Relaxed structures from a DFT study of HNEt2 adsorbed on amorphous SiO2 with 4.1 OH per nm²

They can include metastable forms and reference structures, such as a clean host or a free molecule. Learned potentials proposed many of the starting structures, and made any amorphous part.

A slab (H12O60Si29), relaxed in r2SCAN+rVV10 with the first 34 atoms held:
101
Lattice="12.0481 0 0 -0.1842 12.0409 0 0 0 28" pbc="T T F"
H 6.495 8.504 5
H 1.397 2.37 5.221
H 5.891 4.253 5.189
H 11.44 11.547 5.236
O 0.269 11.591 5.618
O 0.771 2.226 5.933
O 8.161 3.645 6.092
H 10.633 4.226 6.212
Si 6.606 3.958 6.436
Si 6.571 8.685 6.449
Si 0.771 0.764 6.654
O 7.192 10.182 6.744
H 2.94 4.14 6.884
Si 9.444 3.98 7.027
O 5.941 2.668 7.147
O 7.549 7.546 7.092
O 5.076 8.57 7.086
O 2.237 0.405 7.21
O 6.488 5.182 7.481
O 9.145 0.083 7.704
O 11.695 0.874 7.784
O 9.067 5.368 7.81
O 3.884 10.753 7.875
O 9.703 2.679 7.951
Si 7.654 6.183 7.968
Si 7.948 10.878 8
Si 3.326 0.06 8.346
Si 10.2 1.178 8.301
Si 4.285 9.267 8.312
O 8.806 9.659 8.647
O 2.967 8.441 8.835
O 6.863 11.426 9.101
O 5.329 9.28 9.562
O 2.308 11.819 9.685
Si 3.015 4.297 8.329
O 3.013 5.893 8.455
O 4.472 1.164 8.66
Si 5.362 2.516 8.667
O 4.387 3.75 8.987
O 1.812 3.587 9.153
O 7.314 6.423 9.531
Si 2.848 7.019 9.572
O 6.524 2.616 9.814
O 10.337 1.092 9.903
Si 9.199 9.467 10.214
O 1.407 6.78 10.274
O 11.731 3.271 10.536
O 10.681 9.995 10.503
O 4.137 7.025 10.572
Si 1.3 3.311 10.669
O 8.996 7.956 10.712
Si 7.105 11.483 10.702
O 9.038 3.18 10.76
Si 10.452 2.368 10.905
Si 4.96 8.397 10.91
Si 7.611 2.437 11.002
Si 7.653 7.076 10.964
Si 2.005 0.279 11.142
O 7.945 0.858 11.073
O 8.181 10.361 11.104
O 1.947 1.913 11.219
O 0.325 11.789 11.372
O 6.407 7.995 11.494
O 1.69 4.572 11.64
Si 1.169 6.121 11.747
O 5.857 11.297 11.714
O 3.968 9.252 11.85
Si 11.424 10.574 11.817
O 7.933 6.022 12.146
O 11.707 6.154 12.336
O 2.758 11.613 12.268
O 10.706 1.84 12.4
O 0.229 9.324 12.371
O 7.15 2.774 12.528
O 1.963 7.177 12.707
O 10.35 11.23 12.873
Si 3.356 10.264 12.958
Si 1.159 8.443 13.375
H 7.992 10.301 13.408
Si 5.952 11.23 13.359
Si 10.336 0.698 13.477
Si 8.261 6.39 13.714
O 9.697 7.159 13.728
Si 7.392 1.824 13.831
O 7.134 10.226 13.843
O 6.259 0.69 13.93
O 8.797 1.013 13.891
Si 11.196 6.57 13.854
O 2.277 9.487 13.888
O 4.566 10.671 13.936
H 7.005 8.219 14.172
O 7.109 7.283 14.392
O 0.141 7.745 14.421
O 8.521 5.044 14.567
O 11.321 0.776 14.754
H 7.848 4.385 14.81
O 11.253 5.29 14.837
H 10.366 4.927 14.995
H 11.496 1.633 15.148
O 7.211 2.829 15.101
H 6.996 2.45 15.955
